Relaxed structures from a DFT study of the CsCl-type NiAl(110) / one sheet of graphene / CsCl-type NiAl(110) junction

They can include metastable forms and reference structures, such as a clean host or a free molecule. Learned potentials proposed many of the starting structures, and made any amorphous part.

One of the parted halves (40 Al and 40 Ni atoms), relaxed in r2SCAN+rVV10 with the first 32 atoms held:
80
Lattice="4.9296 0 0 1.4386 18.8998 0 0 0 37" pbc="T T F"
Al 0.164 1.14 27.814
Ni 2.629 1.14 27.814
Ni 0.96 3.502 27.814
Al 3.425 3.502 27.814
Al 1.756 5.865 27.814
Ni 4.221 5.865 27.814
Ni 2.552 8.227 27.814
Al 5.017 8.227 27.814
Ni 0.884 10.59 27.814
Al 3.348 10.59 27.814
Al 1.68 12.952 27.814
Ni 4.144 12.952 27.814
Ni 2.476 15.315 27.814
Al 4.94 15.315 27.814
Al 3.272 17.677 27.814
Ni 5.737 17.677 27.814
Al 1.795 2.321 29.825
Ni 4.26 2.321 29.825
Ni 2.591 4.684 29.825
Al 5.056 4.684 29.825
Ni 0.922 7.046 29.825
Al 3.387 7.046 29.825
Al 1.718 9.409 29.825
Ni 4.183 9.409 29.825
Ni 2.514 11.771 29.825
Al 4.979 11.771 29.825
Al 3.31 14.134 29.825
Ni 5.775 14.134 29.825
Al 1.641 16.496 29.825
Ni 4.106 16.496 29.825
Ni 2.437 18.859 29.825
Al 4.902 18.859 29.825
Al 1.793 2.32 21.7
Al 5.053 4.682 21.7
Al 3.385 7.044 21.701
Al 1.716 9.407 21.701
Al 4.978 11.77 21.701
Al 3.309 14.132 21.7
Al 1.64 16.495 21.7
Al 4.9 18.857 21.7
Ni 4.257 2.319 21.888
Ni 2.588 4.682 21.888
Ni 0.921 7.044 21.888
Ni 4.181 9.407 21.888
Ni 2.513 11.769 21.888
Ni 5.773 14.133 21.888
Ni 4.105 16.494 21.888
Ni 2.435 18.857 21.888
Al 0.163 1.139 23.784
Ni 2.628 1.138 23.817
Ni 0.958 3.502 23.816
Al 3.423 3.501 23.784
Al 1.755 5.864 23.784
Ni 4.22 5.864 23.817
Ni 2.552 8.226 23.816
Al 5.016 8.226 23.784
Ni 0.883 10.589 23.817
Al 3.347 10.589 23.784
Al 1.678 12.951 23.783
Ni 4.143 12.951 23.817
Ni 2.474 15.313 23.816
Al 4.939 15.314 23.784
Al 3.27 17.676 23.784
Ni 5.735 17.676 23.817
Al 1.794 2.32 25.809
Ni 4.259 2.32 25.798
Ni 2.589 4.683 25.798
Al 5.054 4.683 25.81
Ni 0.921 7.045 25.799
Al 3.386 7.045 25.81
Al 1.718 9.408 25.81
Ni 4.182 9.408 25.798
Ni 2.513 11.771 25.799
Al 4.978 11.77 25.81
Al 3.309 14.133 25.81
Ni 5.774 14.133 25.798
Al 1.641 16.495 25.809
Ni 4.106 16.496 25.798
Ni 2.437 18.857 25.798
Al 4.902 18.858 25.81
